Relaxed surfaces of Ge2TeSe (R-3m)

Miller indices refer to the conventional cell with roughly a = 4.1 Å, c = 20.2 Å. A slab's termination, or an adsorbate's site, needn't be the most stable one. Unless it was free, the lattice is the bulk crystal's, which may come from another functional.

A (10-14) slab (10 Ge, 5 Se and 5 Te atoms), relaxed in r2SCAN+rVV10 with the first 4 atoms held:
20
Lattice="4.0877 0 0 0 8.1435 0 0 0 25.9229" pbc="T T F"
Ge 0 0.071 12.899
Se 2.044 2.02 12.961
Ge 0 3.969 13.023
Te 2.044 6.092 12.961
Te 2.044 1.98 7.146
Ge 0 4.375 7.324
Se 2.044 6.011 7.277
Ge 0 0.108 7.38
Ge 2.044 6.297 9.901
Ge 2.044 2.063 9.986
Se 0 8.043 9.953
Te 0 4.008 10.086
Te 0 0.032 15.837
Ge 2.044 1.977 15.937
Se 0 4.14 15.969
Ge 2.044 5.887 16.022
Ge 0 3.932 18.543
Se 2.044 6.172 18.646
Ge 0 7.808 18.599
Te 2.044 2.06 18.777

A (10-17) slab (28 Ge, 14 Se and 14 Te atoms), relaxed in r2SCAN+rVV10 with the first 26 atoms held:
56
Lattice="4.0877 0 0 0 21.1912 0 0 0 29.78" pbc="T T F"
Se 2.044 1.158 11.564
Se 0 11.754 11.564
Ge 2.044 9.862 12.035
Ge 0 20.457 12.035
Te 0 7.836 12.673
Te 2.044 18.431 12.673
Ge 2.044 5.81 13.31
Ge 0 16.406 13.31
Se 0 3.918 13.781
Se 2.044 14.514 13.781
Ge 2.044 2.026 14.252
Ge 0 12.621 14.252
Te 0 0 14.89
Te 2.044 10.596 14.89
Ge 0 8.57 15.528
Ge 2.044 19.165 15.528
Se 2.044 6.678 15.999
Se 0 17.273 15.999
Ge 0 4.786 16.47
Ge 2.044 15.381 16.47
Te 2.044 2.76 17.107
Te 0 13.355 17.107
Ge 0 0.734 17.745
Ge 2.044 11.329 17.745
Se 0 9.437 18.216
Se 2.044 20.033 18.216
Se 0 6.498 7.221
Ge 2.044 4.917 7.598
Ge 0 14.83 7.857
Te 2.044 12.997 8.114
Te 0 2.379 8.182
Ge 2.044 0.653 9.008
Ge 0 10.895 9.181
Se 2.044 9.13 9.372
Se 0 19.655 9.477
Ge 0 7.215 9.647
Ge 2.044 18.069 9.894
Te 2.044 5.147 10.397
Te 0 15.684 10.464
Ge 0 3.133 10.834
Ge 2.044 13.801 11.069
Ge 2.044 7.39 18.711
Ge 0 18.058 18.946
Te 0 5.507 19.316
Te 2.044 16.044 19.383
Ge 2.044 3.122 19.886
Ge 0 13.977 20.133
Se 0 1.536 20.303
Se 2.044 12.061 20.408
Ge 0 10.296 20.599
Ge 2.044 20.538 20.772
Te 0 18.812 21.598
Te 2.044 8.194 21.666
Ge 0 6.361 21.923
Ge 2.044 16.274 22.182
Se 0 14.694 22.559

A (21-34) slab (16 Ge, 8 Se and 8 Te atoms), relaxed in r2SCAN+rVV10 with the first 16 atoms held:
32
Lattice="7.0432 0 0 2.3724 10.5516 0 0 0 23.3604" pbc="T T F"
Se 3.522 1.584 9.742
Ge 2.455 4.199 9.714
Te 8.229 6.859 9.742
Ge 6.961 9.52 9.77
Te 0 0 11.034
Se 4.708 5.276 11.034
Ge 3.641 7.891 11.006
Ge 5.775 2.661 11.062
Ge 2.455 1.032 12.299
Te 1.186 3.692 12.326
Se 5.894 8.968 12.326
Ge 6.961 6.353 12.354
Se 4.708 2.109 13.618
Ge 3.641 4.724 13.591
Te 2.372 7.384 13.618
Ge 8.147 10.045 13.646
Te 8.114 9.962 7.173
Se 3.519 4.681 7.383
Ge 2.442 7.577 7.395
Ge 4.522 2.331 7.497
Ge 0.882 0.471 8.435
Te 6.993 3.14 8.413
Se 4.61 8.324 8.495
Ge 5.488 5.787 8.585
Ge 5.114 8.457 14.775
Te 1.237 0.552 14.947
Ge 7.347 3.221 14.925
Se 5.992 5.919 14.866
Ge 3.707 1.361 15.863
Ge 8.159 6.667 15.965
Se 7.083 9.563 15.977
Te 2.488 4.282 16.188

A (01-12) slab (10 Ge, 5 Se and 5 Te atoms), relaxed in r2SCAN+rVV10 with the first 10 atoms held:
20
Lattice="4.0877 0 0 0 7.0432 0 0 0 31.0085" pbc="T T F"
Se 2.044 1.149 12.169
Te 0 4.671 12.169
Ge 0 2.216 13.801
Ge 2.044 5.939 13.872
Te 2.044 3.485 15.504
Se 0 7.006 15.504
Ge 2.044 1.03 17.136
Ge 0 4.753 17.208
Te 0 2.299 18.84
Se 2.044 5.82 18.84
Ge 0 4.459 7.465
Te 2.044 5.894 8.722
Se 0 2.393 8.83
Ge 2.044 3.402 10.234
Ge 0 0.006 10.756
Ge 0 6.963 20.253
Ge 2.044 3.567 20.775
Se 0 4.576 22.178
Te 2.044 1.075 22.286
Ge 0 2.51 23.544

A (10-17) slab (28 Ge, 14 Se and 14 Te atoms), relaxed in r2SCAN+rVV10 with the first 26 atoms held:
56
Lattice="4.0877 0 0 0 21.1912 0 0 0 29.78" pbc="T T F"
Te 0 5.519 11.564
Te 2.044 16.115 11.564
Ge 2.044 3.494 12.202
Ge 0 14.089 12.202
Se 0 1.602 12.673
Se 2.044 12.197 12.673
Ge 0 10.305 13.144
Ge 2.044 20.901 13.144
Te 2.044 8.279 13.781
Te 0 18.875 13.781
Ge 0 6.253 14.419
Ge 2.044 16.849 14.419
Se 2.044 4.361 14.89
Se 0 14.957 14.89
Ge 0 2.469 15.361
Ge 2.044 13.065 15.361
Te 2.044 0.443 15.999
Te 0 11.039 15.999
Ge 2.044 9.013 16.636
Ge 0 19.609 16.636
Se 0 7.121 17.107
Se 2.044 17.717 17.107
Ge 2.044 5.229 17.578
Ge 0 15.825 17.578
Te 0 3.203 18.216
Te 2.044 13.799 18.216
Te 0 0.167 7.076
Ge 2.044 19.602 7.688
Ge 0 8.594 8.007
Se 2.044 6.969 8.237
Se 0 17.293 8.312
Ge 2.044 15.702 8.815
Ge 0 4.686 8.968
Te 2.044 2.796 9.334
Te 0 13.367 9.372
Ge 0 0.711 9.771
Ge 2.044 11.651 10.111
Se 2.044 20.028 10.294
Se 0 9.335 10.436
Ge 0 18.144 10.714
Ge 2.044 7.622 10.873
Ge 2.044 1.101 18.907
Ge 0 11.77 19.066
Se 0 20.579 19.344
Se 2.044 9.886 19.486
Ge 2.044 18.262 19.669
Ge 0 8.012 20.009
Te 2.044 5.926 20.446
Te 0 16.546 20.408
Ge 0 4.037 20.812
Ge 2.044 14.212 20.965
Se 2.044 1.753 21.543
Se 0 12.621 21.468
Ge 0 0.128 21.773
Ge 2.044 10.312 22.092
Te 0 8.556 22.704

A (01-12) slab (20 Ge, 10 Se and 10 Te atoms), relaxed in r2SCAN+rVV10 with the first 20 atoms held:
40
Lattice="7.0432 0 0 0 8.1753 0 0 0 31.0085" pbc="T T F"
Te 4.671 0 12.169
Se 1.149 2.044 12.169
Te 4.671 4.088 12.169
Se 1.149 6.132 12.169
Ge 2.216 0 13.801
Ge 2.216 4.088 13.801
Ge 5.939 2.044 13.872
Ge 5.939 6.132 13.872
Se 7.006 0 15.504
Te 3.485 2.044 15.504
Se 7.006 4.088 15.504
Te 3.485 6.132 15.504
Ge 1.03 2.044 17.136
Ge 1.03 6.132 17.136
Ge 4.753 0 17.208
Ge 4.753 4.088 17.208
Te 2.299 0 18.84
Se 5.82 2.044 18.84
Te 2.299 4.088 18.84
Se 5.82 6.132 18.84
Ge 4.57 8.131 7.44
Ge 1.356 6.087 7.503
Te 5.805 2.049 8.754
Te 5.898 6.109 8.787
Se 2.406 8.041 8.792
Se 2.247 4.208 8.941
Ge 6.925 0.083 10.433
Ge 3.623 2.086 10.502
Ge 3.284 6.056 10.483
Ge 0.234 4.051 10.65
Ge 6.735 4.125 20.358
Ge 3.685 2.12 20.526
Ge 3.347 6.089 20.506
Ge 0.044 8.093 20.575
Se 4.723 3.968 22.068
Se 4.563 0.134 22.217
Te 1.071 2.067 22.221
Te 1.164 6.126 22.255
Ge 5.613 2.089 23.505
Ge 2.399 0.044 23.568

A (0001) slab (8 Ge, 4 Se and 4 Te atoms), relaxed in r2SCAN+rVV10 with the first 6 atoms held:
16
Lattice="4.0877 0 0 0 7.0801 0 0 0 27.5322" pbc="T T F"
Te 0 0 12
Te 2.044 3.54 12
Ge 0 2.36 13.766
Ge 2.044 5.9 13.766
Se 2.044 1.18 15.318
Se 0 4.72 15.318
Ge 0 0.021 7.366
Se 0 2.196 8.558
Se 2.044 5.984 8.612
Ge 2.044 1.228 9.979
Ge 0 4.776 10.455
Ge 2.044 3.455 16.606
Ge 0 6.963 17.153
Te 0 2.393 18.663
Te 2.044 5.823 18.726
Ge 2.044 1.118 20.025

A (0001) slab (8 Ge, 4 Se and 4 Te atoms), relaxed in r2SCAN+rVV10 with the first 6 atoms held:
16
Lattice="4.0877 0 0 0 7.0801 0 0 0 27.5322" pbc="T T F"
Ge 0 0 12.214
Ge 2.044 3.54 12.214
Se 0 2.36 13.766
Se 2.044 5.9 13.766
Ge 2.044 1.18 15.318
Ge 0 4.72 15.318
Se 0 6.989 7.164
Ge 0 1.966 8.51
Ge 2.044 6.012 8.569
Te 2.044 1.172 10.293
Te 0 4.72 10.565
Te 2.044 3.54 16.967
Te 0 0.008 17.239
Ge 0 2.248 18.963
Ge 2.044 6.294 19.022
Se 2.044 1.271 20.368

A (10-14) slab (14 Ge, 7 Se and 7 Te atoms), relaxed in r2SCAN+rVV10 with the first 12 atoms held:
28
Lattice="4.0877 0 0 0 8.1435 0 0 0 31.6924" pbc="T T F"
Ge 0 0.071 12.899
Se 2.044 2.02 12.961
Ge 0 3.969 13.023
Te 2.044 6.092 12.961
Te 0 0 15.846
Ge 2.044 2.123 15.784
Se 0 4.072 15.846
Ge 2.044 6.021 15.908
Te 2.044 2.052 18.731
Ge 0 4.175 18.669
Se 2.044 6.124 18.731
Ge 0 8.072 18.793
Te 2.044 1.968 7.092
Se 2.044 6.005 7.228
Ge 0 0.096 7.337
Ge 0 4.364 7.286
Ge 2.044 6.304 9.829
Ge 2.044 2.074 9.906
Se 0 8.032 9.905
Te 0 4.004 10.034
Te 0 4.14 21.659
Se 0 0.111 21.788
Ge 2.044 6.069 21.786
Ge 2.044 1.84 21.863
Ge 0 3.779 24.407
Ge 0 8.048 24.355
Se 2.044 2.138 24.464
Te 2.044 6.176 24.6
